Relaxed structures: Ir(001) on ZrO2(110) (polar orthorhombic hafnia structure)

The metal film is strained to fit the substrate, and the learned potential PET-MAD placed it. DFT then relaxed the substrate's upper half and the film's two nearest planes, with the rest of the film rigid.

The interface (64 Ir, 72 O and 36 Zr atoms), relaxed in r2SCAN+rVV10:
172
Lattice="-7.3076 0 0 0 -15.253 0 0 0 28.5493" pbc="T T F"
O -2.486 -14.046 5.5
O -6.895 -11.821 5.522
O -2.486 -8.962 5.5
O -6.895 -6.737 5.522
O -2.486 -3.877 5.5
O -6.895 -1.652 5.522
O -2.376 -11.414 5.686
O -2.376 -6.33 5.686
O -2.376 -1.245 5.686
Zr -4.077 -15.236 5.941
Zr -4.077 -10.152 5.941
Zr -4.077 -5.068 5.941
O -5.995 -14.407 6.035
Zr -0.707 -10.244 5.969
O -5.995 -9.323 6.035
Zr -0.707 -5.159 5.969
O -5.995 -4.239 6.035
Zr -0.707 -0.075 5.969
O -4.48 -11.974 6.818
O -4.48 -6.889 6.818
O -4.48 -1.805 6.818
Zr -6.332 -12.688 7.267
Zr -2.503 -12.719 7.251
Zr -6.332 -7.603 7.267
Zr -2.503 -7.635 7.251
Zr -2.503 -2.55 7.251
Zr -6.332 -2.519 7.267
O -0.806 -13.982 7.598
O -0.806 -8.898 7.598
O -0.806 -3.813 7.598
O -3.681 -14.511 7.717
O -0.748 -11.421 7.718
O -3.681 -9.427 7.717
O -0.748 -6.337 7.718
O -3.681 -4.343 7.717
O -0.748 -1.252 7.718
O -5.965 -13.99 9.092
O -3.103 -11.998 9.13
O -5.965 -8.905 9.092
O -3.103 -6.914 9.13
O -5.965 -3.821 9.092
O -3.103 -1.83 9.13
O -5.863 -11.44 9.201
O -5.863 -6.356 9.201
O -5.863 -1.271 9.201
Zr -0.378 -15.231 9.422
Zr -0.378 -10.147 9.422
Zr -0.378 -5.062 9.422
Zr -4.197 -10.186 9.591
Zr -4.197 -5.102 9.591
Zr -4.197 -0.018 9.591
O -2.206 -14.542 10.001
O -2.206 -9.458 10.001
O -2.206 -4.373 10.001
O -0.696 -12.008 10.441
O -0.69 -6.921 10.443
O -0.684 -1.849 10.461
Zr -6.034 -12.723 10.877
Zr -6.039 -7.621 10.903
Zr -6.044 -2.54 10.923
Zr -2.505 -12.709 11.049
Zr -2.496 -7.621 11.052
Zr -2.519 -2.532 11.056
O -7.116 -14.547 11.333
O -4.356 -13.992 11.269
O -4.242 -11.458 11.342
O -7.13 -9.428 11.329
O -4.376 -8.905 11.258
O -4.358 -3.821 11.272
O -4.219 -6.363 11.369
O -7.077 -4.39 11.364
O -4.27 -1.281 11.351
O -6.599 -11.981 12.711
O -2.151 -3.804 12.744
O -2.174 -13.982 12.783
O -2.055 -11.454 12.835
O -2.237 -8.896 12.77
O -6.567 -6.892 12.774
O -2.002 -6.377 12.845
O -6.611 -1.839 12.832
O -2.07 -1.279 12.806
Zr -3.914 -10.197 13.043
Zr -0.432 -10.171 13.148
Zr -3.854 -5.112 13.059
Zr -3.877 -0.026 13.056
Zr -0.34 -5.086 13.211
Zr -0.413 -0.026 13.178
O -5.709 -14.628 13.69
O -5.737 -9.504 13.685
O -5.591 -4.389 13.807
O -4.192 -12.069 14.07
O -4.205 -6.963 14.139
O -4.159 -1.899 14.077
Zr -6.067 -12.752 14.544
Zr -2.268 -12.728 14.589
Zr -2.259 -7.643 14.586
Zr -2.259 -2.604 14.587
Zr -6.035 -7.717 14.654
Zr -6.02 -2.492 14.72
O -0.527 -13.96 14.824
O -0.633 -8.887 14.796
O -0.427 -3.719 14.821
O -0.396 -11.43 14.907
O -3.245 -9.653 14.938
O -2.835 -4.647 14.888
O -3.243 -14.589 14.959
O -0.373 -6.417 14.987
O -0.667 -1.259 14.99
Ir -2.492 -5.057 16.837
Ir -3.541 -14.829 16.945
Ir -7.146 -13.946 16.92
Ir -7.055 -11.182 16.867
Ir -3.49 -10.051 16.913
Ir -1.078 -8.921 16.947
Ir -0.224 -3.627 16.944
Ir -0.063 -6.366 17.024
Ir -1.18 -1.08 17.009
Ir -4.772 -12.47 17.079
Ir -3.579 -7.294 17.075
Ir -5.203 -4.89 17.182
Ir -3.623 -2.712 17.205
Ir -5.694 -1.076 17.226
Ir -2.027 -12.444 17.301
Ir -5.715 -8.701 17.253
Ir -5.461 -14.277 18.935
Ir -1.86 -14.465 19.001
Ir -5.499 -10.645 19.001
Ir -1.858 -10.454 19.029
Ir -1.872 -6.698 19.028
Ir -0.066 -12.476 19.135
Ir -5.525 -6.734 19.098
Ir -5.554 -2.941 19.068
Ir -1.773 -2.827 19.069
Ir -3.716 -1.007 19.148
Ir -3.713 -8.663 19.2
Ir -3.633 -4.753 19.187
Ir -0.02 -4.835 19.201
Ir -3.621 -12.448 19.318
Ir -0.029 -8.612 19.252
Ir -7.28 -0.983 19.27
Ir -3.667 -14.354 21.095
Ir -0.014 -14.354 21.095
Ir -5.494 -12.448 21.095
Ir -1.84 -12.448 21.095
Ir -3.667 -10.541 21.095
Ir -0.014 -10.541 21.095
Ir -5.494 -8.635 21.095
Ir -1.84 -8.635 21.095
Ir -3.667 -6.728 21.095
Ir -0.014 -6.728 21.095
Ir -5.494 -4.821 21.095
Ir -1.84 -4.821 21.095
Ir -3.667 -2.915 21.095
Ir -0.014 -2.915 21.095
Ir -5.494 -1.008 21.095
Ir -1.84 -1.008 21.095
Ir -5.494 -14.354 23.012
Ir -1.84 -14.354 23.012
Ir -3.667 -12.448 23.012
Ir -0.014 -12.448 23.012
Ir -5.494 -10.541 23.012
Ir -1.84 -10.541 23.012
Ir -3.667 -8.635 23.012
Ir -0.014 -8.635 23.012
Ir -5.494 -6.728 23.012
Ir -1.84 -6.728 23.012
Ir -3.667 -4.821 23.012
Ir -0.014 -4.821 23.012
Ir -5.494 -2.915 23.012
Ir -1.84 -2.915 23.012
Ir -3.667 -1.008 23.012
Ir -0.014 -1.008 23.012

The strained film alone (64 Ir atoms), relaxed in r2SCAN+rVV10:
64
Lattice="-7.3076 0 0 0 -15.253 0 0 0 28.5493" pbc="T T F"
Ir -3.639 -14.805 17.081
Ir -7.297 -13.913 17.086
Ir -5.025 -12.449 17.114
Ir -2.251 -12.449 17.14
Ir -7.3 -10.981 17.085
Ir -3.645 -10.098 17.078
Ir -5.91 -8.633 17.134
Ir -1.372 -8.632 17.113
Ir -3.644 -7.18 17.078
Ir 0 -6.276 17.079
Ir -5.031 -4.821 17.116
Ir -2.262 -4.821 17.134
Ir 0 -3.367 17.08
Ir -3.647 -2.468 17.08
Ir -5.907 -1.008 17.136
Ir -1.378 -1.004 17.115
Ir -1.839 -14.36 19.038
Ir -5.491 -14.348 19.038
Ir -5.494 -10.546 19.039
Ir -1.838 -10.532 19.033
Ir -5.49 -6.72 19.032
Ir -1.838 -6.732 19.036
Ir -5.495 -2.92 19.03
Ir -1.839 -2.908 19.033
Ir -0.02 -12.447 19.2
Ir -3.672 -8.634 19.201
Ir -0.018 -4.822 19.202
Ir -3.673 -1.009 19.2
Ir -3.664 -12.446 19.266
Ir -0.01 -8.632 19.264
Ir -3.664 -4.819 19.263
Ir -0.01 -1.007 19.266
Ir -3.667 -14.354 21.095
Ir -0.014 -14.354 21.095
Ir -5.494 -12.448 21.095
Ir -1.84 -12.448 21.095
Ir -3.667 -10.541 21.095
Ir -0.014 -10.541 21.095
Ir -5.494 -8.635 21.095
Ir -1.84 -8.635 21.095
Ir -3.667 -6.728 21.095
Ir -0.014 -6.728 21.095
Ir -5.494 -4.821 21.095
Ir -1.84 -4.821 21.095
Ir -3.667 -2.915 21.095
Ir -0.014 -2.915 21.095
Ir -5.494 -1.008 21.095
Ir -1.84 -1.008 21.095
Ir -5.494 -14.354 23.012
Ir -1.84 -14.354 23.012
Ir -3.667 -12.448 23.012
Ir -0.014 -12.448 23.012
Ir -5.494 -10.541 23.012
Ir -1.84 -10.541 23.012
Ir -3.667 -8.635 23.012
Ir -0.014 -8.635 23.012
Ir -5.494 -6.728 23.012
Ir -1.84 -6.728 23.012
Ir -3.667 -4.821 23.012
Ir -0.014 -4.821 23.012
Ir -5.494 -2.915 23.012
Ir -1.84 -2.915 23.012
Ir -3.667 -1.008 23.012
Ir -0.014 -1.008 23.012

The substrate's slab alone (72 O and 36 Zr atoms), relaxed in r2SCAN+rVV10:
108
Lattice="-7.3076 0 0 0 -15.253 0 0 0 28.5493" pbc="T T F"
O -2.486 -14.046 5.5
O -6.895 -11.821 5.522
O -2.486 -8.962 5.5
O -6.895 -6.737 5.522
O -2.486 -3.877 5.5
O -6.895 -1.652 5.522
O -2.376 -11.414 5.686
O -2.376 -6.33 5.686
O -2.376 -1.245 5.686
Zr -4.077 -15.236 5.941
Zr -4.077 -10.152 5.941
Zr -4.077 -5.068 5.941
O -5.995 -14.407 6.035
Zr -0.707 -10.244 5.969
O -5.995 -9.323 6.035
Zr -0.707 -5.159 5.969
O -5.995 -4.239 6.035
Zr -0.707 -0.075 5.969
O -4.48 -11.974 6.818
O -4.48 -6.889 6.818
O -4.48 -1.805 6.818
Zr -6.332 -12.688 7.267
Zr -2.503 -12.719 7.251
Zr -6.332 -7.603 7.267
Zr -2.503 -7.635 7.251
Zr -2.503 -2.55 7.251
Zr -6.332 -2.519 7.267
O -0.806 -13.982 7.598
O -0.806 -8.898 7.598
O -0.806 -3.813 7.598
O -3.681 -14.511 7.717
O -0.748 -11.421 7.718
O -3.681 -9.427 7.717
O -0.748 -6.337 7.718
O -3.681 -4.343 7.717
O -0.748 -1.252 7.718
O -5.965 -13.99 9.092
O -3.103 -11.998 9.13
O -5.965 -8.905 9.092
O -3.103 -6.914 9.13
O -5.965 -3.821 9.092
O -3.103 -1.83 9.13
O -5.863 -11.44 9.201
O -5.863 -6.356 9.201
O -5.863 -1.271 9.201
Zr -0.378 -15.231 9.422
Zr -0.378 -10.147 9.422
Zr -0.378 -5.062 9.422
Zr -4.197 -10.186 9.591
Zr -4.197 -5.102 9.591
Zr -4.197 -0.018 9.591
O -2.206 -14.542 10.001
O -2.206 -9.458 10.001
O -2.206 -4.373 10.001
O -0.691 -12 10.467
O -0.691 -6.916 10.467
O -0.691 -1.832 10.467
Zr -6.017 -12.728 10.867
Zr -6.017 -7.644 10.867
Zr -6.017 -2.56 10.867
Zr -2.528 -12.687 11.035
Zr -2.528 -7.603 11.035
Zr -2.528 -2.519 11.035
O -7.113 -14.54 11.326
O -4.351 -13.982 11.256
O -7.113 -9.456 11.326
O -4.351 -8.897 11.256
O -7.113 -4.372 11.326
O -4.351 -3.813 11.256
O -4.25 -11.447 11.364
O -4.25 -6.362 11.364
O -4.25 -1.278 11.364
O -2.158 -13.961 12.739
O -6.529 -11.966 12.742
O -2.158 -8.876 12.739
O -6.529 -6.882 12.742
O -2.158 -3.792 12.739
O -6.529 -1.798 12.742
O -2.101 -11.438 12.859
O -2.101 -6.353 12.859
O -2.101 -1.269 12.859
Zr -3.882 -15.228 13.191
Zr -0.403 -10.176 13.206
Zr -3.882 -10.143 13.191
Zr -3.882 -5.059 13.191
Zr -0.403 -5.091 13.206
Zr -0.403 -0.007 13.206
O -5.734 -14.514 13.638
O -5.734 -9.429 13.638
O -5.734 -4.345 13.638
O -4.218 -11.861 14.424
O -4.218 -6.777 14.424
O -4.218 -1.693 14.424
Zr -2.199 -12.783 14.488
Zr -6.135 -12.693 14.518
Zr -2.199 -7.699 14.488
Zr -6.135 -7.609 14.518
Zr -2.199 -2.614 14.488
Zr -6.135 -2.525 14.518
O -0.53 -13.954 14.771
O -0.53 -8.87 14.771
O -0.53 -3.786 14.771
O -3.321 -14.359 14.935
O -3.321 -9.275 14.935
O -3.321 -4.191 14.935
O -0.42 -11.502 14.958
O -0.42 -6.418 14.958
O -0.42 -1.333 14.958

The strained film alone (64 Ir atoms), relaxed in r2SCAN+rVV10:
64
Lattice="-7.3076 0 0 0 -15.253 0 0 0 28.5493" pbc="T T F"
Ir -7.159 -14.12 17.181
Ir -3.506 -14.12 17.181
Ir -5.332 -12.213 17.181
Ir -1.679 -12.213 17.181
Ir -7.159 -10.306 17.181
Ir -3.506 -10.306 17.181
Ir -5.332 -8.4 17.181
Ir -1.679 -8.4 17.181
Ir -7.159 -6.493 17.181
Ir -3.506 -6.493 17.181
Ir -5.332 -4.587 17.181
Ir -1.679 -4.587 17.181
Ir -7.159 -2.68 17.181
Ir -3.506 -2.68 17.181
Ir -5.332 -0.773 17.181
Ir -1.679 -0.773 17.181
Ir -5.332 -14.119 19.066
Ir -1.678 -14.119 19.066
Ir -7.159 -12.213 19.066
Ir -3.505 -12.213 19.066
Ir -5.332 -10.306 19.066
Ir -1.678 -10.306 19.066
Ir -7.159 -8.399 19.066
Ir -3.505 -8.399 19.066
Ir -5.332 -6.493 19.066
Ir -1.678 -6.493 19.066
Ir -7.159 -4.586 19.066
Ir -3.505 -4.586 19.066
Ir -5.332 -2.68 19.066
Ir -1.678 -2.68 19.066
Ir -7.159 -0.773 19.066
Ir -3.505 -0.773 19.066
Ir -7.159 -14.119 21.048
Ir -3.505 -14.119 21.048
Ir -5.332 -12.212 21.048
Ir -1.678 -12.212 21.048
Ir -7.159 -10.306 21.048
Ir -3.505 -10.306 21.048
Ir -5.332 -8.399 21.048
Ir -1.678 -8.399 21.048
Ir -7.159 -6.493 21.048
Ir -3.505 -6.493 21.048
Ir -5.332 -4.586 21.048
Ir -1.678 -4.586 21.048
Ir -7.159 -2.679 21.048
Ir -3.505 -2.679 21.048
Ir -5.332 -0.773 21.048
Ir -1.678 -0.773 21.048
Ir -5.332 -14.119 22.965
Ir -1.678 -14.119 22.965
Ir -7.159 -12.212 22.965
Ir -3.505 -12.212 22.965
Ir -5.332 -10.306 22.965
Ir -1.678 -10.306 22.965
Ir -7.159 -8.399 22.965
Ir -3.505 -8.399 22.965
Ir -5.332 -6.493 22.965
Ir -1.678 -6.493 22.965
Ir -7.159 -4.586 22.965
Ir -3.505 -4.586 22.965
Ir -5.332 -2.679 22.965
Ir -1.678 -2.679 22.965
Ir -7.159 -0.773 22.965
Ir -3.505 -0.773 22.965
